Relaxed structures from a DFT study of an adatom of Ti on free-standing monolayer 2H-MoSe2

They can include metastable forms and reference structures, such as a clean host or a free molecule. Learned potentials proposed many of the starting structures, and made any amorphous part.

A slab (Mo36Se72Ti, charge -2, net moment 2 μB), relaxed in r2SCAN+rVV10:
109
Lattice="19.822 0 0 -9.911 17.1663 0 0 0 19" pbc="T T F"
Se 3.301 1.903 7.033
Se 6.599 1.909 7.016
Se 9.907 1.907 6.997
Se 13.214 1.908 7.005
Se 16.515 1.907 7.005
Se -1.65 4.764 7.016
Se 1.651 4.751 7.037
Se 4.952 4.762 7.018
Se 8.254 4.768 7.005
Se 11.56 4.768 6.997
Se 14.864 4.767 7.003
Se -3.303 7.63 7.002
Se 0.003 7.622 7.008
Se 3.303 7.625 7.014
Se 6.606 7.629 7.005
Se 9.907 7.631 7.003
Se 13.212 7.631 6.994
Se -4.955 10.491 7.002
Se -1.651 10.489 7.004
Se 1.655 10.488 7.008
Se 4.958 10.492 7.014
Se 8.26 10.494 7.016
Se 11.557 10.494 7.012
Se -6.615 13.355 7.023
Se -3.308 13.354 7.005
Se 0.001 13.351 7.005
Se 3.312 13.353 7.01
Se 6.622 13.361 7.036
Se 9.911 13.351 7.024
Se -4.965 16.216 7.029
Se -1.653 16.212 7.005
Se 1.652 16.21 7.005
Se 4.963 16.213 7.021
Se 0 1.889 7.079
Se -8.27 16.217 7.078
Se 8.278 16.222 7.082
Mo 3.32 0.017 8.703
Mo 6.616 -0.001 8.666
Mo 9.909 0.006 8.655
Mo 13.21 0.001 8.66
Mo 16.494 0.038 8.683
Mo 1.681 2.851 8.706
Mo 4.952 2.86 8.68
Mo 8.266 2.858 8.658
Mo 11.553 2.861 8.652
Mo 14.868 2.859 8.661
Mo 18.125 2.866 8.677
Mo -0.007 5.729 8.675
Mo 3.31 5.723 8.673
Mo 6.606 5.728 8.662
Mo 9.911 5.721 8.653
Mo 13.208 5.729 8.65
Mo 16.514 5.726 8.657
Mo -1.646 8.58 8.657
Mo 1.645 8.582 8.663
Mo 4.962 8.578 8.664
Mo 8.253 8.579 8.661
Mo 11.568 8.576 8.655
Mo 14.859 8.58 8.651
Mo -6.602 11.436 8.662
Mo -3.304 11.448 8.656
Mo 0.002 11.442 8.657
Mo 3.301 11.45 8.664
Mo 6.609 11.438 8.672
Mo 9.909 11.446 8.676
Mo -4.947 14.298 8.675
Mo -1.655 14.301 8.658
Mo 1.657 14.299 8.659
Mo 4.947 14.306 8.677
Mo 8.289 14.279 8.702
Mo 11.553 14.275 8.693
Mo -9.894 17.163 8.75
Se 6.62 1.909 10.32
Se 9.913 1.907 10.312
Se 13.204 1.913 10.309
Se 16.491 1.925 10.35
Se -1.669 4.787 10.324
Se 1.656 4.788 10.334
Se 4.964 4.775 10.326
Se 8.263 4.768 10.309
Se 11.561 4.769 10.304
Se 14.855 4.775 10.307
Se -3.308 7.634 10.307
Se -0.003 7.637 10.321
Se 3.304 7.636 10.319
Se 6.609 7.628 10.319
Se 9.913 7.625 10.308
Se 13.215 7.627 10.309
Se -4.95 10.482 10.31
Se -1.652 10.49 10.309
Se 1.649 10.491 10.315
Se 4.951 10.486 10.318
Se 8.258 10.478 10.323
Se 11.567 10.477 10.315
Se -6.588 13.325 10.329
Se -3.294 13.344 10.319
Se 0 13.35 10.31
Se 3.297 13.349 10.323
Se 6.597 13.338 10.332
Se -4.923 16.204 10.333
Se -1.642 16.209 10.313
Se 1.646 16.212 10.309
Se 4.933 16.217 10.326
Se 3.328 1.915 10.367
Se -0.024 1.966 10.374
Se 9.919 13.322 10.365
Se -8.16 16.15 10.423
Se 8.207 16.203 10.373
Ti 0.043 -0.001 12.006

A slab (Mo36Se72Ti, charge +1, net moment 1 μB), relaxed in HSE06:
109
Lattice="19.6876 0 0 -9.8438 17.05 0 0 0 19" pbc="T T F"
Se 0.009 1.897 6.748
Se 16.398 1.897 6.748
Se 6.602 13.272 6.734
Se 9.804 13.272 6.734
Se -8.196 16.104 6.714
Se 4.916 16.104 6.715
Se 8.204 16.108 6.671
Se 3.284 1.898 6.771
Se 6.565 1.893 6.774
Se 9.842 1.893 6.774
Se 13.123 1.898 6.771
Se -1.64 4.722 6.774
Se 1.651 4.723 6.777
Se 4.926 4.734 6.774
Se 8.204 4.735 6.774
Se 11.481 4.734 6.774
Se 14.756 4.723 6.777
Se -3.284 7.565 6.772
Se 0.003 7.565 6.772
Se 3.287 7.574 6.771
Se 6.565 7.575 6.767
Se 9.842 7.575 6.767
Se 13.12 7.574 6.771
Se -4.924 10.413 6.764
Se -1.64 10.411 6.768
Se 1.643 10.413 6.765
Se 4.929 10.419 6.757
Se 8.203 10.416 6.754
Se 11.477 10.419 6.757
Se -6.57 13.258 6.756
Se -3.283 13.259 6.765
Se 0.002 13.259 6.765
Se 3.289 13.258 6.757
Se -4.922 16.105 6.767
Se -1.64 16.103 6.774
Se 1.642 16.105 6.767
Mo 6.587 17.009 8.332
Mo 9.82 17.008 8.332
Mo 6.558 -0.002 8.424
Mo 9.849 -0.002 8.424
Mo 1.652 2.825 8.425
Mo 4.925 2.838 8.426
Mo 8.203 2.84 8.426
Mo 11.482 2.838 8.426
Mo 14.755 2.825 8.426
Mo 18.047 2.816 8.412
Mo 0.002 5.666 8.424
Mo 3.287 5.68 8.426
Mo 6.564 5.683 8.424
Mo 9.842 5.683 8.424
Mo 13.12 5.68 8.426
Mo 16.404 5.666 8.425
Mo -1.64 8.514 8.419
Mo 1.645 8.52 8.419
Mo 4.929 8.53 8.417
Mo 8.203 8.529 8.415
Mo 11.478 8.53 8.417
Mo 14.762 8.52 8.419
Mo -3.285 11.363 8.415
Mo 0.004 11.363 8.415
Mo 3.292 11.366 8.408
Mo 6.574 11.382 8.399
Mo 9.832 11.382 8.399
Mo 13.115 11.366 8.408
Mo -4.932 14.209 8.41
Mo -1.64 14.205 8.418
Mo 1.651 14.209 8.411
Mo 4.96 14.222 8.385
Mo 11.447 14.223 8.384
Mo 8.203 14.287 8.371
Mo -6.586 17.044 8.408
Mo 3.305 17.044 8.408
Se -6.593 13.268 10.045
Se 3.312 13.268 10.045
Se 6.602 13.312 10.035
Se 9.805 13.312 10.034
Se -8.272 16.082 10.045
Se 4.992 16.082 10.045
Se -0.006 1.868 10.085
Se 3.293 1.878 10.072
Se 6.565 1.889 10.077
Se 9.842 1.889 10.077
Se 13.114 1.878 10.072
Se 16.413 1.868 10.086
Se -1.64 4.718 10.07
Se 1.65 4.731 10.073
Se 4.927 4.735 10.077
Se 8.203 4.737 10.077
Se 11.479 4.735 10.078
Se 14.757 4.731 10.073
Se -3.284 7.571 10.07
Se 0.003 7.57 10.07
Se 3.29 7.584 10.071
Se 6.566 7.585 10.07
Se 9.841 7.585 10.07
Se 13.117 7.584 10.071
Se -4.931 10.422 10.063
Se -1.64 10.416 10.065
Se 1.65 10.421 10.063
Se 4.937 10.437 10.06
Se 8.203 10.433 10.059
Se 11.469 10.437 10.06
Se -3.29 13.259 10.063
Se 0.009 13.259 10.063
Se -4.943 16.097 10.065
Se -1.64 16.097 10.071
Se 1.662 16.097 10.065
Ti 8.204 16.982 10.601
Se 8.199 15.615 12.329

A slab (Mo36Se72Ti, net moment 2 μB), relaxed in HSE06:
109
Lattice="19.6876 0 0 -9.8438 17.05 0 0 0 19" pbc="T T F"
Se 0.012 1.927 6.63
Se 16.395 1.925 6.633
Se -8.173 16.084 6.62
Se 4.893 16.084 6.621
Se 8.202 16.112 6.563
Se 3.285 1.901 6.703
Se 6.565 1.896 6.721
Se 9.842 1.896 6.721
Se 13.122 1.901 6.703
Se -1.641 4.742 6.702
Se 1.653 4.731 6.716
Se 4.927 4.739 6.724
Se 8.204 4.739 6.729
Se 11.481 4.739 6.725
Se 14.754 4.73 6.717
Se -3.285 7.573 6.719
Se 0.004 7.573 6.718
Se 3.288 7.577 6.725
Se 6.565 7.58 6.726
Se 9.842 7.58 6.726
Se 13.119 7.577 6.726
Se -4.922 10.411 6.716
Se -1.641 10.412 6.718
Se 1.641 10.411 6.715
Se 4.93 10.421 6.711
Se 8.204 10.42 6.708
Se 11.477 10.421 6.712
Se -6.559 13.249 6.695
Se 3.277 13.249 6.694
Se -3.279 13.255 6.712
Se -0.002 13.255 6.712
Se 6.585 13.267 6.665
Se 9.821 13.268 6.666
Se -4.916 16.102 6.704
Se -1.641 16.102 6.719
Se 1.635 16.102 6.703
Mo 6.577 17.041 8.204
Mo 9.83 17.043 8.201
Mo 1.634 2.818 8.346
Mo 14.774 2.817 8.348
Mo 18.048 2.816 8.313
Mo 6.575 11.391 8.345
Mo 9.832 11.392 8.346
Mo 4.946 14.214 8.311
Mo 11.46 14.215 8.312
Mo 8.203 14.299 8.285
Mo -6.585 17.045 8.33
Mo 3.304 17.045 8.329
Mo 4.919 2.839 8.368
Mo 8.203 2.841 8.374
Mo 11.488 2.839 8.368
Mo 0.002 5.67 8.361
Mo 3.284 5.68 8.374
Mo 6.563 5.685 8.378
Mo 9.844 5.685 8.379
Mo 13.123 5.679 8.375
Mo 16.405 5.669 8.361
Mo -1.641 8.515 8.368
Mo 1.642 8.52 8.37
Mo 4.928 8.533 8.372
Mo 8.203 8.534 8.372
Mo 11.479 8.533 8.373
Mo 14.764 8.52 8.371
Mo -3.283 11.362 8.365
Mo 0.002 11.362 8.365
Mo 3.287 11.366 8.356
Mo 13.12 11.367 8.357
Mo -4.929 14.207 8.351
Mo -1.641 14.204 8.364
Mo 1.648 14.206 8.351
Mo -3.287 17.048 8.366
Mo 0.006 17.048 8.366
Se -8.297 16.094 9.947
Se 5.014 16.092 9.947
Se -0.047 1.829 9.994
Se 16.455 1.827 9.995
Se 3.272 1.872 9.999
Se 6.558 1.888 10.019
Se 9.849 1.888 10.019
Se 13.136 1.871 9.999
Se -1.64 4.701 9.992
Se 1.637 4.712 10.007
Se 4.921 4.731 10.025
Se 8.203 4.736 10.028
Se 11.486 4.731 10.026
Se 14.77 4.711 10.008
Se -3.281 7.564 10.016
Se 0.001 7.564 10.016
Se 3.286 7.581 10.021
Se 6.565 7.588 10.025
Se 9.842 7.588 10.025
Se 13.121 7.581 10.022
Se -4.929 10.423 10.014
Se -1.64 10.415 10.014
Se 1.649 10.422 10.013
Se 4.939 10.448 10.008
Se 8.203 10.45 10.008
Se 11.467 10.448 10.009
Se -6.593 13.275 9.986
Se -3.291 13.262 10.01
Se 0.01 13.262 10.009
Se 3.312 13.274 9.985
Se 6.611 13.343 9.97
Se 9.795 13.343 9.971
Se -4.953 16.101 9.999
Se -1.64 16.099 10.014
Se 1.672 16.101 9.998
Ti 8.209 16.761 10.401
Se 8.214 15.877 12.437

A slab (Mo36Se72Ti, net moment 2 μB), relaxed in HSE06:
109
Lattice="19.6876 0 0 -9.8438 17.05 0 0 0 19" pbc="T T F"
Se 3.301 1.913 7.041
Se 6.576 1.896 7.021
Se 9.852 1.896 7.01
Se 13.13 1.895 7.023
Se -1.638 4.712 7.043
Se 1.647 4.732 7.032
Se 4.93 4.743 7.022
Se 8.21 4.741 7.009
Se 11.49 4.739 7.011
Se 14.77 4.731 7.025
Se -3.281 7.574 7.016
Se -0.001 7.565 7.023
Se 3.282 7.578 7.013
Se 6.568 7.584 7.01
Se 9.848 7.584 7.011
Se 13.126 7.581 7.013
Se -4.926 10.425 7.014
Se -1.643 10.416 7.011
Se 1.638 10.415 7.011
Se 4.92 10.419 7.013
Se 8.206 10.428 7.023
Se 11.48 10.432 7.025
Se -6.581 13.283 7.04
Se -3.289 13.265 7.022
Se -0.002 13.258 7.01
Se 3.281 13.259 7.018
Se 6.562 13.26 7.043
Se -4.904 16.106 7.017
Se -1.632 16.101 7.011
Se 1.64 16.099 7.012
Se 4.915 16.102 7.039
Se 0.014 1.853 7.126
Se 16.406 1.884 7.054
Se 9.835 13.277 7.053
Se 8.172 16.09 7.069
Se -8.233 16.16 7.135
Mo 3.387 0.043 8.704
Mo 9.848 -0.001 8.661
Mo 8.218 2.847 8.662
Mo 11.486 2.846 8.664
Mo 14.758 2.843 8.687
Mo 18.015 2.84 8.713
Mo 1.711 2.877 8.711
Mo 4.95 2.854 8.68
Mo -3.284 5.689 8.675
Mo 0.004 5.679 8.686
Mo 3.286 5.697 8.673
Mo 6.575 5.693 8.662
Mo 9.849 5.689 8.66
Mo 13.125 5.688 8.665
Mo -4.923 8.528 8.663
Mo -1.643 8.525 8.665
Mo 1.642 8.525 8.665
Mo 4.923 8.526 8.661
Mo 8.207 8.527 8.664
Mo 11.486 8.528 8.664
Mo -6.559 11.369 8.673
Mo -3.281 11.364 8.664
Mo -0.003 11.363 8.66
Mo 3.276 11.362 8.664
Mo 6.553 11.353 8.674
Mo 9.84 11.367 8.685
Mo -4.92 14.218 8.682
Mo -1.636 14.208 8.663
Mo 1.635 14.204 8.664
Mo 4.907 14.2 8.686
Mo 8.186 14.188 8.719
Mo 11.469 14.189 8.71
Mo -3.258 17.043 8.672
Mo 3.263 17.048 8.674
Mo 6.525 17.046 8.714
Mo 9.715 16.998 8.792
Se 6.595 1.898 10.319
Se 9.85 1.896 10.312
Se 13.108 1.897 10.324
Se 8.213 4.742 10.311
Se 11.484 4.741 10.313
Se 14.757 4.748 10.324
Se -1.653 4.756 10.337
Se 1.662 4.775 10.346
Se 4.943 4.757 10.319
Se -3.284 7.587 10.318
Se -0.001 7.586 10.319
Se 3.286 7.59 10.318
Se 6.567 7.582 10.312
Se 9.847 7.579 10.312
Se 13.126 7.582 10.314
Se -4.917 10.418 10.317
Se -1.641 10.419 10.313
Se 1.635 10.417 10.313
Se 4.91 10.409 10.318
Se 8.198 10.407 10.324
Se 11.49 10.413 10.322
Se -6.55 13.249 10.334
Se 3.262 13.249 10.322
Se 6.526 13.221 10.34
Se -3.273 13.256 10.316
Se -0.002 13.255 10.313
Se -8.129 16.107 10.337
Se -1.622 16.098 10.317
Se 1.627 16.096 10.318
Se 4.866 16.09 10.342
Se 3.34 1.929 10.36
Se 16.371 1.902 10.363
Se 0.02 1.968 10.363
Se 9.839 13.237 10.363
Se -4.862 16.097 10.355
Se 8.056 16.022 10.474
Ti -9.805 17.046 11.991

A slab (Mo36Se72Ti, charge -1, net moment 5 μB), relaxed in HSE06:
109
Lattice="19.6876 0 0 -9.8438 17.05 0 0 0 19" pbc="T T F"
Se 3.283 1.895 7.11
Se 6.559 1.894 7.092
Se 9.844 1.893 7.083
Se 13.13 1.894 7.092
Se 16.406 1.895 7.11
Se -1.64 4.727 7.107
Se 1.641 4.727 7.106
Se 4.92 4.733 7.092
Se 8.202 4.735 7.082
Se 11.486 4.735 7.082
Se 14.769 4.733 7.092
Se -3.278 7.579 7.085
Se 0 7.572 7.092
Se 3.279 7.579 7.085
Se 6.562 7.578 7.083
Se 9.844 7.579 7.082
Se 13.127 7.578 7.083
Se -4.919 10.421 7.085
Se -1.64 10.42 7.085
Se 1.64 10.42 7.085
Se 4.92 10.421 7.085
Se 8.205 10.423 7.092
Se 11.484 10.423 7.092
Se -6.57 13.266 7.106
Se -3.286 13.264 7.091
Se 0 13.26 7.085
Se 3.287 13.264 7.091
Se 6.571 13.266 7.106
Se 9.844 13.259 7.11
Se -4.93 16.107 7.106
Se -1.64 16.1 7.085
Se 1.641 16.1 7.085
Se 4.931 16.107 7.106
Se 0.001 1.88 7.164
Se -8.217 16.11 7.165
Se 8.217 16.11 7.165
Mo 8.207 2.842 8.733
Mo 11.481 2.842 8.733
Mo -3.284 5.695 8.741
Mo 3.285 5.695 8.741
Mo 6.566 5.686 8.733
Mo 9.844 5.683 8.73
Mo 13.123 5.686 8.733
Mo -4.919 8.526 8.733
Mo -1.64 8.528 8.736
Mo 1.64 8.528 8.736
Mo 4.92 8.526 8.733
Mo 8.203 8.521 8.733
Mo 11.486 8.521 8.733
Mo -6.553 11.358 8.741
Mo -3.278 11.365 8.736
Mo 0 11.367 8.734
Mo 3.278 11.366 8.736
Mo 6.554 11.358 8.741
Mo -1.638 14.206 8.736
Mo 1.639 14.206 8.736
Mo -3.269 17.046 8.741
Mo 0.001 17.048 8.733
Mo 3.27 17.046 8.741
Mo -0.001 0.002 8.818
Mo 3.314 0.031 8.771
Mo 16.374 0.031 8.77
Mo 4.928 2.845 8.751
Mo 14.761 2.845 8.752
Mo 1.685 2.855 8.77
Mo 18.004 2.854 8.771
Mo 0 5.69 8.755
Mo 9.844 11.359 8.751
Mo -4.916 14.205 8.754
Mo 4.917 14.205 8.754
Mo 8.214 14.163 8.77
Mo 11.475 14.163 8.77
Se 3.309 1.91 10.431
Se 6.577 1.895 10.39
Se 9.844 1.893 10.382
Se 13.112 1.895 10.39
Se 16.38 1.909 10.431
Se 4.93 4.747 10.39
Se 8.206 4.737 10.381
Se 11.482 4.737 10.381
Se 14.758 4.747 10.39
Se -1.654 4.762 10.403
Se 1.655 4.762 10.404
Se -3.282 7.587 10.388
Se 0 7.589 10.392
Se 3.283 7.587 10.388
Se 6.562 7.578 10.382
Se 9.844 7.575 10.381
Se 13.126 7.578 10.382
Se -4.914 10.414 10.388
Se -1.638 10.421 10.386
Se 1.639 10.421 10.386
Se 4.915 10.414 10.388
Se 8.198 10.407 10.39
Se 11.491 10.407 10.39
Se -6.546 13.236 10.403
Se 6.548 13.236 10.403
Se 9.844 13.229 10.431
Se -3.271 13.256 10.392
Se 0 13.259 10.386
Se 3.272 13.255 10.392
Se -4.892 16.102 10.403
Se -1.631 16.099 10.388
Se 1.633 16.099 10.387
Se 4.893 16.102 10.403
Se 0.001 2.026 10.532
Se -8.091 16.038 10.527
Se 8.091 16.037 10.531
Ti 0.001 -0.001 11.918

A slab (Mo36Se72Ti, net moment 4 μB), relaxed in HSE06:
109
Lattice="19.6876 0 0 -9.8438 17.05 0 0 0 19" pbc="T T F"
Se 9.838 1.891 7.049
Se 8.196 4.729 7.048
Se 11.48 4.73 7.042
Se 14.763 4.731 7.049
Se -3.281 7.579 7.039
Se 6.557 7.57 7.046
Se 9.839 7.57 7.04
Se 13.123 7.572 7.037
Se -4.92 10.418 7.038
Se -1.639 10.421 7.042
Se 1.644 10.421 7.047
Se 4.922 10.42 7.049
Se 11.482 10.412 7.045
Se 0.003 13.264 7.048
Se -0.004 1.892 7.127
Se 3.27 1.889 7.099
Se 6.55 1.892 7.066
Se 13.125 1.891 7.057
Se 16.4 1.891 7.075
Se -1.643 4.733 7.063
Se 1.641 4.723 7.08
Se 4.915 4.725 7.064
Se 0.002 7.573 7.051
Se 3.28 7.576 7.05
Se 8.199 10.413 7.051
Se 9.837 13.244 7.062
Se -6.567 13.258 7.058
Se -3.287 13.266 7.052
Se 3.293 13.268 7.059
Se 6.575 13.266 7.071
Se -8.225 16.105 7.137
Se -4.939 16.111 7.081
Se -1.644 16.103 7.053
Se 1.644 16.102 7.052
Se 4.941 16.111 7.077
Se 8.246 16.121 7.152
Mo 16.386 0.035 8.745
Mo 4.922 2.842 8.729
Mo 8.202 2.839 8.703
Mo 11.478 2.841 8.698
Mo 14.756 2.848 8.714
Mo 18.004 2.863 8.731
Mo -3.29 5.695 8.698
Mo -0.002 5.692 8.717
Mo 3.285 5.694 8.713
Mo 6.562 5.681 8.702
Mo 9.841 5.678 8.692
Mo 13.119 5.683 8.691
Mo -1.642 8.528 8.693
Mo 1.64 8.529 8.699
Mo 4.921 8.524 8.698
Mo 8.2 8.514 8.694
Mo 11.483 8.514 8.689
Mo 14.764 8.523 8.687
Mo 9.844 11.346 8.707
Mo -3.281 11.364 8.693
Mo 0.001 11.368 8.694
Mo 3.282 11.366 8.701
Mo 6.557 11.358 8.706
Mo 13.131 11.352 8.695
Mo 11.471 14.142 8.721
Mo -4.922 14.203 8.716
Mo -1.639 14.206 8.7
Mo 1.641 14.208 8.702
Mo 4.928 14.209 8.722
Mo 8.225 14.154 8.735
Mo -3.274 17.046 8.714
Mo 0 17.048 8.701
Mo 3.275 17.047 8.71
Mo 0.032 0.048 8.813
Mo 3.298 0.013 8.76
Mo 1.658 2.858 8.762
Se 8.206 4.736 10.349
Se 11.48 4.737 10.343
Se -3.287 7.589 10.343
Se 6.562 7.576 10.348
Se 9.844 7.57 10.341
Se 13.124 7.575 10.338
Se -4.917 10.409 10.342
Se -1.641 10.42 10.343
Se 1.638 10.422 10.348
Se 11.492 10.396 10.346
Se 0 13.257 10.349
Se 3.302 1.908 10.409
Se 6.576 1.893 10.364
Se 9.843 1.892 10.351
Se 13.109 1.898 10.356
Se 16.372 1.922 10.394
Se 4.929 4.748 10.364
Se -1.663 4.775 10.365
Se 1.65 4.782 10.378
Se 14.753 4.752 10.35
Se -0.004 7.595 10.353
Se 3.282 7.592 10.354
Se 4.917 10.413 10.352
Se 8.199 10.397 10.351
Se -6.548 13.223 10.362
Se -3.273 13.25 10.352
Se 6.554 13.234 10.371
Se 9.849 13.205 10.388
Se 3.276 13.256 10.356
Se -8.117 16.016 10.446
Se -4.888 16.09 10.376
Se -1.63 16.096 10.356
Se 1.634 16.099 10.355
Se 4.9 16.103 10.374
Se 8.162 16.067 10.421
Se -0.02 2.052 10.486
Ti 0.071 0.049 11.963

A slab (Mo36Se72Ti, charge -2), relaxed in HSE06:
109
Lattice="19.6876 0 0 -9.8438 17.05 0 0 0 19" pbc="T T F"
Se 0.001 1.955 6.63
Se 16.407 1.956 6.63
Se -8.146 16.053 6.624
Se 4.865 16.053 6.625
Se 8.203 16.121 6.623
Se 3.278 1.901 6.707
Se 6.563 1.897 6.726
Se 9.844 1.897 6.726
Se 13.13 1.9 6.708
Se 1.648 4.743 6.729
Se 4.923 4.747 6.735
Se 8.204 4.747 6.74
Se 11.485 4.747 6.735
Se 14.76 4.743 6.729
Se -1.64 4.756 6.718
Se -3.283 7.581 6.737
Se 0.003 7.581 6.737
Se 3.285 7.585 6.745
Se 6.564 7.591 6.745
Se 9.843 7.591 6.745
Se 13.122 7.585 6.745
Se -4.918 10.412 6.735
Se -1.64 10.411 6.736
Se 1.638 10.411 6.735
Se 4.928 10.429 6.735
Se 8.204 10.434 6.734
Se 11.48 10.429 6.735
Se -6.551 13.242 6.71
Se -3.275 13.248 6.724
Se -0.005 13.248 6.724
Se 3.27 13.242 6.71
Se 6.573 13.276 6.7
Se 9.834 13.277 6.7
Se -4.905 16.091 6.705
Se -1.64 16.096 6.724
Se 1.625 16.091 6.705
Mo 0.04 0.024 8.205
Mo 16.367 0.024 8.204
Mo 1.622 2.827 8.348
Mo 14.785 2.828 8.348
Mo 18.048 2.836 8.324
Mo -8.201 14.202 8.335
Mo 4.921 14.201 8.335
Mo 8.203 14.292 8.332
Mo -6.565 17.037 8.324
Mo 3.284 17.037 8.325
Mo 4.917 2.842 8.369
Mo 8.204 2.843 8.378
Mo 11.491 2.842 8.37
Mo -3.281 5.683 8.377
Mo 0.001 5.683 8.377
Mo 3.281 5.684 8.387
Mo 6.562 5.69 8.39
Mo 9.846 5.69 8.39
Mo 13.126 5.685 8.387
Mo -4.919 8.525 8.39
Mo -1.64 8.52 8.388
Mo 1.639 8.525 8.39
Mo 4.924 8.538 8.392
Mo 8.204 8.541 8.39
Mo 11.484 8.538 8.392
Mo -6.557 11.366 8.377
Mo -3.279 11.361 8.383
Mo -0.001 11.361 8.383
Mo 3.276 11.365 8.377
Mo 6.569 11.396 8.368
Mo 9.839 11.397 8.368
Mo -4.917 14.201 8.362
Mo -1.64 14.201 8.374
Mo 1.636 14.201 8.362
Mo -3.282 17.045 8.368
Mo 0.002 17.045 8.368
Se -0.051 1.816 9.997
Se 16.459 1.816 9.996
Se 3.262 1.868 9.992
Se 6.555 1.888 10.018
Se 9.852 1.888 10.019
Se 13.145 1.868 9.992
Se -1.64 4.706 10.005
Se 1.632 4.708 10.019
Se 4.918 4.728 10.031
Se 8.204 4.735 10.033
Se 11.49 4.728 10.031
Se 14.776 4.709 10.019
Se -3.28 7.568 10.036
Se 0 7.568 10.036
Se 3.283 7.581 10.038
Se 6.565 7.591 10.039
Se 9.843 7.591 10.039
Se 13.124 7.581 10.038
Se -4.923 10.423 10.034
Se -1.64 10.417 10.034
Se 1.643 10.423 10.035
Se 4.935 10.453 10.029
Se 8.204 10.462 10.026
Se 11.473 10.453 10.029
Se -6.575 13.273 10.006
Se -3.285 13.263 10.024
Se 0.005 13.263 10.024
Se 3.295 13.273 10.006
Se 6.601 13.353 10.006
Se 9.807 13.354 10.006
Se -8.272 16.104 9.951
Se -4.946 16.101 10.003
Se -1.64 16.1 10.018
Se 1.666 16.101 10.003
Se 4.992 16.103 9.951
Ti 8.203 16.549 10.219
Se 8.184 15.809 12.377

A slab (Mo36Se72Ti, charge -2, net moment 2 μB), relaxed in HSE06:
109
Lattice="19.6876 0 0 -9.8438 17.05 0 0 0 19" pbc="T T F"
Se 6.556 1.878 7.246
Se 9.85 1.878 7.245
Se 4.914 4.729 7.239
Se 8.203 4.727 7.225
Se 11.493 4.729 7.239
Se 3.269 7.587 7.25
Se 6.557 7.579 7.229
Se 9.849 7.579 7.229
Se 13.137 7.586 7.249
Se 8.203 10.425 7.249
Se 3.264 1.88 7.292
Se 13.144 1.88 7.293
Se 1.63 4.749 7.285
Se 14.777 4.749 7.284
Se -3.27 7.566 7.281
Se -0.012 7.567 7.281
Se -4.917 10.426 7.264
Se -1.641 10.42 7.271
Se 1.635 10.426 7.265
Se 4.914 10.431 7.256
Se 11.492 10.431 7.256
Se -6.579 13.276 7.288
Se -3.289 13.265 7.272
Se 0.007 13.264 7.272
Se 3.296 13.275 7.288
Se 6.566 13.275 7.312
Se 9.84 13.275 7.313
Se -4.949 16.099 7.279
Se -1.641 16.094 7.259
Se 1.667 16.098 7.278
Se -0.003 1.919 7.383
Se 16.405 1.914 7.376
Se -1.641 4.664 7.393
Se -8.297 16.129 7.407
Se 5.014 16.128 7.407
Se 8.202 16.133 7.472
Mo 4.936 2.842 8.902
Mo 8.203 2.836 8.882
Mo 11.47 2.842 8.901
Mo 3.297 5.7 8.903
Mo 6.566 5.68 8.874
Mo 9.841 5.68 8.874
Mo 13.11 5.699 8.903
Mo -4.915 8.534 8.913
Mo -1.641 8.535 8.93
Mo 1.634 8.535 8.913
Mo 4.921 8.525 8.888
Mo 8.203 8.515 8.879
Mo 11.485 8.525 8.887
Mo 6.56 11.343 8.917
Mo 9.846 11.343 8.917
Mo -6.553 11.366 8.919
Mo -3.28 11.37 8.918
Mo -0.002 11.37 8.918
Mo 3.271 11.366 8.919
Mo -4.921 14.207 8.931
Mo -1.641 14.207 8.914
Mo 1.639 14.207 8.931
Mo -3.282 17.041 8.908
Mo 0 17.041 8.908
Mo 1.696 2.898 8.96
Mo 14.717 2.898 8.958
Mo 0.032 5.709 8.959
Mo 16.374 5.708 8.958
Mo 8.202 14.117 9.002
Mo 4.919 14.159 8.98
Mo 11.487 14.16 8.98
Mo -6.547 17.047 8.961
Mo 3.265 17.045 8.96
Mo -0.048 0.115 9.083
Mo 16.452 0.116 9.084
Mo 18.037 2.744 9.076
Se 6.578 1.897 10.544
Se 9.829 1.897 10.543
Se 4.945 4.745 10.54
Se 8.203 4.736 10.523
Se 11.462 4.745 10.54
Se 3.294 7.593 10.548
Se 6.566 7.568 10.526
Se 9.841 7.568 10.526
Se 13.112 7.592 10.548
Se 3.344 1.903 10.589
Se 13.064 1.904 10.586
Se -1.641 4.766 10.614
Se 1.696 4.801 10.597
Se 14.712 4.8 10.597
Se -3.287 7.605 10.587
Se 0.005 7.606 10.588
Se -4.918 10.419 10.567
Se -1.641 10.431 10.572
Se 1.636 10.419 10.567
Se 4.915 10.396 10.554
Se 8.203 10.379 10.554
Se 11.491 10.396 10.554
Se -6.535 13.237 10.6
Se 3.253 13.237 10.6
Se 6.534 13.175 10.618
Se 9.871 13.175 10.618
Se -3.275 13.26 10.57
Se -0.008 13.26 10.57
Se -8.19 16.097 10.617
Se -4.9 16.096 10.586
Se -1.641 16.103 10.559
Se 1.618 16.096 10.587
Se 4.907 16.095 10.617
Se 0.209 2.023 10.868
Se 16.196 2.017 10.878
Se 8.203 15.762 10.996
Ti 18.051 0.894 11.775
